Relaxed structures from a DFT study of BMe3 adsorbed on Ru(0001), with a full layer of H in fcc hollows

They can include metastable forms and reference structures, such as a clean host or a free molecule. Learned potentials proposed many of the starting structures, and made any amorphous part.

A slab (BC3H25Ru64), relaxed in r2SCAN+rVV10 with the first 32 atoms held:
93
Lattice="10.788 0 0 -5.394 9.3427 0 0 0 28" pbc="T T F"
Ru 0 1.557 5
Ru 2.697 1.557 5
Ru 5.394 1.557 5
Ru 8.091 1.557 5
Ru -1.349 3.893 5
Ru 1.349 3.893 5
Ru 4.045 3.893 5
Ru 6.743 3.893 5
Ru -2.697 6.229 5
Ru 0 6.229 5
Ru 2.697 6.229 5
Ru 5.394 6.229 5
Ru -4.045 8.564 5
Ru -1.349 8.564 5
Ru 1.349 8.564 5
Ru 4.045 8.564 5
Ru 1.349 0.779 7.126
Ru 4.045 0.779 7.126
Ru 6.743 0.779 7.126
Ru 9.44 0.779 7.126
Ru 0 3.114 7.126
Ru 2.697 3.114 7.126
Ru 5.394 3.114 7.126
Ru 8.091 3.114 7.126
Ru -1.349 5.45 7.126
Ru 1.349 5.45 7.126
Ru 4.045 5.45 7.126
Ru 6.743 5.45 7.126
Ru -2.697 7.786 7.126
Ru 0 7.786 7.126
Ru 2.697 7.786 7.126
Ru 5.394 7.786 7.126
Ru 0.005 1.554 9.233
Ru 2.702 1.555 9.232
Ru 5.399 1.555 9.231
Ru 8.096 1.554 9.232
Ru -1.344 3.89 9.232
Ru 1.354 3.89 9.232
Ru 4.051 3.89 9.232
Ru 6.747 3.89 9.232
Ru -2.692 6.226 9.231
Ru 0.005 6.226 9.233
Ru 2.703 6.226 9.231
Ru 5.399 6.226 9.232
Ru -4.041 8.561 9.232
Ru -1.343 8.561 9.233
Ru 1.353 8.561 9.233
Ru 4.051 8.561 9.232
Ru 1.355 0.775 11.335
Ru 4.054 0.775 11.337
Ru 6.75 0.775 11.337
Ru 9.449 0.775 11.336
Ru 0.008 3.108 11.336
Ru 2.705 3.11 11.338
Ru 5.402 3.109 11.337
Ru 8.098 3.11 11.338
Ru -1.341 5.446 11.337
Ru 1.357 5.446 11.337
Ru 4.052 5.446 11.337
Ru 6.751 5.446 11.337
Ru -2.689 7.781 11.337
Ru 0.008 7.781 11.338
Ru 2.705 7.781 11.337
Ru 5.402 7.781 11.337
H -1.343 2.332 12.367
H 1.363 2.333 12.366
H 4.053 2.329 12.375
H 6.756 2.33 12.375
H -2.685 4.663 12.375
H 0.01 4.674 12.366
H 2.705 4.663 12.375
H 5.404 4.666 12.372
H -4.036 7.004 12.375
H -1.339 7.001 12.374
H 1.36 7.001 12.374
H 4.057 7.004 12.375
H -5.383 9.332 12.366
H -2.679 9.333 12.366
H 0.01 9.338 12.374
H 2.7 9.332 12.366
H 8.611 1.184 14.767
H 2.247 1.395 14.755
H -0.963 3.539 14.761
H 0.817 3.625 14.769
H 4.181 9.029 14.762
H -3.963 9.154 14.765
B 0.024 1.54 15.108
C 9.492 0.691 15.183
C 1.419 0.822 15.179
C -0.052 3.108 15.183
H 9.28 0.551 16.254
H 1.65 0.711 16.25
H -0.069 3.361 16.254

A slab (BC3H25Ru64), relaxed in r2SCAN+rVV10 with the first 32 atoms held:
93
Lattice="10.788 0 0 -5.394 9.3427 0 0 0 28" pbc="T T F"
Ru 0 1.557 5
Ru 2.697 1.557 5
Ru 5.394 1.557 5
Ru 8.091 1.557 5
Ru -1.349 3.893 5
Ru 1.349 3.893 5
Ru 4.045 3.893 5
Ru 6.743 3.893 5
Ru -2.697 6.229 5
Ru 0 6.229 5
Ru 2.697 6.229 5
Ru 5.394 6.229 5
Ru -4.045 8.564 5
Ru -1.349 8.564 5
Ru 1.349 8.564 5
Ru 4.045 8.564 5
Ru 1.349 0.779 7.126
Ru 4.045 0.779 7.126
Ru 6.743 0.779 7.126
Ru 9.44 0.779 7.126
Ru 0 3.114 7.126
Ru 2.697 3.114 7.126
Ru 5.394 3.114 7.126
Ru 8.091 3.114 7.126
Ru -1.349 5.45 7.126
Ru 1.349 5.45 7.126
Ru 4.045 5.45 7.126
Ru 6.743 5.45 7.126
Ru -2.697 7.786 7.126
Ru 0 7.786 7.126
Ru 2.697 7.786 7.126
Ru 5.394 7.786 7.126
Ru 0.005 1.554 9.233
Ru 2.702 1.555 9.233
Ru 5.399 1.555 9.231
Ru 8.096 1.555 9.232
Ru -1.344 3.89 9.232
Ru 1.354 3.89 9.233
Ru 4.05 3.89 9.232
Ru 6.747 3.89 9.232
Ru -2.692 6.226 9.231
Ru 0.005 6.226 9.233
Ru 2.702 6.225 9.231
Ru 5.399 6.226 9.232
Ru -4.041 8.561 9.232
Ru -1.343 8.561 9.233
Ru 1.353 8.561 9.233
Ru 4.051 8.561 9.232
Ru 1.355 0.775 11.336
Ru 4.053 0.774 11.338
Ru 6.749 0.775 11.337
Ru 9.449 0.775 11.336
Ru 0.008 3.108 11.336
Ru 2.705 3.11 11.338
Ru 5.402 3.109 11.337
Ru 8.098 3.11 11.337
Ru -1.342 5.446 11.337
Ru 1.356 5.446 11.338
Ru 4.052 5.446 11.337
Ru 6.75 5.446 11.337
Ru -2.69 7.781 11.337
Ru 0.008 7.781 11.338
Ru 2.704 7.78 11.337
Ru 5.401 7.78 11.337
H -1.344 2.329 12.367
H 1.364 2.333 12.368
H 4.053 2.329 12.375
H 6.755 2.33 12.375
H -2.685 4.663 12.375
H 0.01 4.674 12.368
H 2.705 4.663 12.375
H 5.404 4.665 12.372
H -4.036 7.004 12.375
H -1.339 7.001 12.374
H 1.36 7.001 12.374
H 4.057 7.004 12.375
H -5.388 9.332 12.366
H -2.681 9.333 12.368
H 0.011 9.338 12.374
H 2.7 9.333 12.362
H 2.03 1.173 14.773
H 8.39 1.18 14.756
H -1.077 3.475 14.792
H 0.704 3.469 14.764
H -4.256 8.974 14.778
H 3.884 8.977 14.768
B -0.185 1.427 15.115
C 1.173 0.641 15.192
C 9.243 0.645 15.182
C -0.182 2.996 15.195
H 1.392 0.519 16.264
H 9.016 0.524 16.252
H -0.162 3.246 16.267

A slab (BC3H25Ru64), relaxed in r2SCAN+rVV10 with the first 32 atoms held:
93
Lattice="10.788 0 0 -5.394 9.3427 0 0 0 28" pbc="T T F"
Ru 0 1.557 5
Ru 2.697 1.557 5
Ru 5.394 1.557 5
Ru 8.091 1.557 5
Ru -1.349 3.893 5
Ru 1.349 3.893 5
Ru 4.045 3.893 5
Ru 6.743 3.893 5
Ru -2.697 6.229 5
Ru 0 6.229 5
Ru 2.697 6.229 5
Ru 5.394 6.229 5
Ru -4.045 8.564 5
Ru -1.349 8.564 5
Ru 1.349 8.564 5
Ru 4.045 8.564 5
Ru 1.349 0.779 7.126
Ru 4.045 0.779 7.126
Ru 6.743 0.779 7.126
Ru 9.44 0.779 7.126
Ru 0 3.114 7.126
Ru 2.697 3.114 7.126
Ru 5.394 3.114 7.126
Ru 8.091 3.114 7.126
Ru -1.349 5.45 7.126
Ru 1.349 5.45 7.126
Ru 4.045 5.45 7.126
Ru 6.743 5.45 7.126
Ru -2.697 7.786 7.126
Ru 0 7.786 7.126
Ru 2.697 7.786 7.126
Ru 5.394 7.786 7.126
Ru 0.005 1.554 9.231
Ru 2.702 1.554 9.231
Ru 5.399 1.554 9.233
Ru 8.096 1.554 9.233
Ru -1.344 3.89 9.233
Ru 1.353 3.89 9.232
Ru 4.051 3.89 9.233
Ru 6.748 3.89 9.23
Ru -2.692 6.226 9.233
Ru 0.005 6.226 9.233
Ru 2.702 6.226 9.233
Ru 5.399 6.225 9.233
Ru -4.04 8.561 9.231
Ru -1.343 8.562 9.232
Ru 1.353 8.562 9.233
Ru 4.051 8.562 9.232
Ru 1.356 0.774 11.337
Ru 4.054 0.773 11.336
Ru 6.75 0.774 11.339
Ru 9.447 0.773 11.336
Ru 0.008 3.111 11.336
Ru 2.704 3.111 11.336
Ru 5.402 3.11 11.337
Ru 8.098 3.11 11.338
Ru -1.341 5.445 11.338
Ru 1.356 5.444 11.338
Ru 4.054 5.445 11.339
Ru 6.75 5.445 11.337
Ru -2.688 7.781 11.336
Ru 0.007 7.782 11.338
Ru 2.706 7.782 11.338
Ru 5.401 7.781 11.335
H 0.017 -0.001 12.367
H -1.342 2.332 12.366
H 1.359 2.321 12.367
H 4.06 2.333 12.366
H 6.753 2.33 12.375
H -2.687 4.666 12.375
H 0.011 4.665 12.375
H 2.707 4.665 12.375
H 5.405 4.665 12.375
H -4.035 6.997 12.366
H -1.338 7.002 12.375
H 1.359 7.001 12.372
H 4.056 7.001 12.375
H -2.695 9.341 12.367
H 0.01 9.337 12.375
H 2.708 9.337 12.375
H 3.587 0.979 14.765
H 9.948 1.05 14.769
H 2.722 2.537 14.775
H 0.077 2.578 14.763
H -3.167 8.051 14.77
H 5.841 8.08 14.768
B 1.37 0.765 15.116
C 2.742 1.527 15.191
C 0.024 1.572 15.188
C -4.05 8.539 15.19
H 2.97 1.645 16.261
H -0.195 1.708 16.258
H -4.054 8.281 16.26

A slab (BC3H25Ru64), relaxed in rev-vdW-DF2 with the first 32 atoms held:
93
Lattice="10.8452 0 0 -5.4226 9.3922 0 0 0 28.1484" pbc="T T F"
Ru 0 1.565 5.027
Ru 2.711 1.565 5.027
Ru 5.423 1.565 5.027
Ru 8.134 1.565 5.027
Ru -1.356 3.914 5.027
Ru 1.356 3.914 5.027
Ru 4.066 3.914 5.027
Ru 6.779 3.914 5.027
Ru -2.711 6.262 5.027
Ru 0 6.262 5.027
Ru 2.711 6.262 5.027
Ru 5.423 6.262 5.027
Ru -4.066 8.609 5.027
Ru -1.356 8.609 5.027
Ru 1.356 8.609 5.027
Ru 4.066 8.609 5.027
Ru 1.356 0.783 7.164
Ru 4.066 0.783 7.164
Ru 6.779 0.783 7.164
Ru 9.49 0.783 7.164
Ru 0 3.131 7.164
Ru 2.711 3.131 7.164
Ru 5.423 3.131 7.164
Ru 8.134 3.131 7.164
Ru -1.356 5.479 7.164
Ru 1.356 5.479 7.164
Ru 4.066 5.479 7.164
Ru 6.779 5.479 7.164
Ru -2.711 7.827 7.164
Ru 0 7.827 7.164
Ru 2.711 7.827 7.164
Ru 5.423 7.827 7.164
Ru 0.005 1.563 9.28
Ru 2.716 1.563 9.281
Ru 5.428 1.563 9.28
Ru 8.139 1.563 9.28
Ru -1.351 3.911 9.28
Ru 1.361 3.911 9.28
Ru 4.072 3.911 9.281
Ru 6.783 3.911 9.281
Ru -2.707 6.259 9.28
Ru 0.005 6.259 9.281
Ru 2.717 6.259 9.28
Ru 5.428 6.259 9.281
Ru -4.062 8.607 9.28
Ru -1.35 8.607 9.281
Ru 1.361 8.607 9.281
Ru 4.072 8.607 9.28
Ru 1.361 0.78 11.394
Ru 4.074 0.779 11.396
Ru 6.785 0.779 11.396
Ru 9.497 0.78 11.393
Ru 0.007 3.126 11.394
Ru 2.718 3.127 11.397
Ru 5.429 3.127 11.396
Ru 8.141 3.127 11.396
Ru -1.35 5.475 11.395
Ru 1.363 5.475 11.396
Ru 4.073 5.475 11.396
Ru 6.785 5.475 11.396
Ru -2.705 7.823 11.396
Ru 0.007 7.823 11.397
Ru 2.718 7.822 11.396
Ru 5.429 7.823 11.396
H -1.348 2.345 12.436
H 1.368 2.345 12.438
H 4.074 2.343 12.443
H 6.79 2.342 12.442
H -2.7 4.689 12.442
H 0.009 4.697 12.434
H 2.718 4.689 12.442
H 5.432 4.691 12.44
H -4.059 7.042 12.442
H -1.347 7.039 12.442
H 1.365 7.038 12.442
H 4.077 7.042 12.443
H -5.417 9.384 12.437
H -2.698 9.385 12.437
H 0.01 9.388 12.442
H 2.716 9.384 12.434
H 1.394 0.06 14.768
H 8.591 1.068 14.775
H 0.455 3.705 14.776
H -1.301 3.55 15.113
H 4.183 9.019 15.115
H 2.131 1.645 15.17
B -0.139 1.606 15.323
C 9.433 0.683 15.374
C 1.296 0.963 15.393
C -0.301 3.171 15.375
H 1.441 0.604 16.432
H 9.068 0.699 16.421
H -0.105 3.48 16.422

A slab (BC3H25Ru64), relaxed in vdW-DF2 with the first 32 atoms held:
93
Lattice="11.1785 0 0 -5.5893 9.6809 0 0 0 29.0136" pbc="T T F"
Ru 0 1.613 5.181
Ru 2.795 1.613 5.181
Ru 5.589 1.613 5.181
Ru 8.384 1.613 5.181
Ru -1.398 4.034 5.181
Ru 1.398 4.034 5.181
Ru 4.191 4.034 5.181
Ru 6.987 4.034 5.181
Ru -2.795 6.455 5.181
Ru 0 6.455 5.181
Ru 2.795 6.455 5.181
Ru 5.589 6.455 5.181
Ru -4.191 8.874 5.181
Ru -1.398 8.874 5.181
Ru 1.398 8.874 5.181
Ru 4.191 8.874 5.181
Ru 1.398 0.807 7.384
Ru 4.191 0.807 7.384
Ru 6.987 0.807 7.384
Ru 9.782 0.807 7.384
Ru 0 3.227 7.384
Ru 2.795 3.227 7.384
Ru 5.589 3.227 7.384
Ru 8.384 3.227 7.384
Ru -1.398 5.647 7.384
Ru 1.398 5.647 7.384
Ru 4.191 5.647 7.384
Ru 6.987 5.647 7.384
Ru -2.795 8.068 7.384
Ru 0 8.068 7.384
Ru 2.795 8.068 7.384
Ru 5.589 8.068 7.384
Ru 0.006 1.61 9.565
Ru 2.801 1.611 9.566
Ru 5.595 1.611 9.565
Ru 8.389 1.611 9.566
Ru -1.392 4.031 9.565
Ru 1.403 4.031 9.566
Ru 4.198 4.031 9.566
Ru 6.992 4.031 9.566
Ru -2.789 6.451 9.566
Ru 0.005 6.451 9.566
Ru 2.8 6.451 9.565
Ru 5.595 6.451 9.566
Ru -4.186 8.871 9.565
Ru -1.392 8.871 9.567
Ru 1.403 8.871 9.567
Ru 4.197 8.87 9.565
Ru 1.403 0.803 11.743
Ru 4.199 0.804 11.747
Ru 6.993 0.804 11.747
Ru 9.788 0.804 11.743
Ru 0.007 3.223 11.743
Ru 2.801 3.224 11.747
Ru 5.596 3.223 11.748
Ru 8.39 3.224 11.747
Ru -1.392 5.644 11.747
Ru 1.404 5.644 11.747
Ru 4.198 5.644 11.747
Ru 6.994 5.644 11.748
Ru -2.788 8.064 11.747
Ru 0.006 8.064 11.748
Ru 2.801 8.063 11.746
Ru 5.596 8.063 11.747
H -1.393 2.417 12.764
H 1.405 2.418 12.764
H 4.196 2.416 12.771
H 6.995 2.416 12.771
H -2.787 4.835 12.771
H 0.007 4.84 12.765
H 2.8 4.836 12.771
H 5.596 4.837 12.769
H -4.186 7.259 12.771
H -1.392 7.257 12.77
H 1.404 7.257 12.77
H 4.199 7.26 12.771
H -5.584 9.676 12.764
H -2.786 9.676 12.765
H 0.007 9.678 12.77
H 2.798 9.676 12.764
H 1.73 0.378 15.189
H 9.174 0.606 15.205
H 0.06 3.715 15.195
H 2.147 2.045 15.647
H -1.593 3.241 15.647
H 4.831 9.088 15.623
B -0.068 1.563 15.809
C 10.036 0.405 15.851
C 1.471 1.21 15.854
C -0.533 3.073 15.857
H 9.625 0.368 16.872
H 1.704 0.848 16.867
H -0.338 3.454 16.872
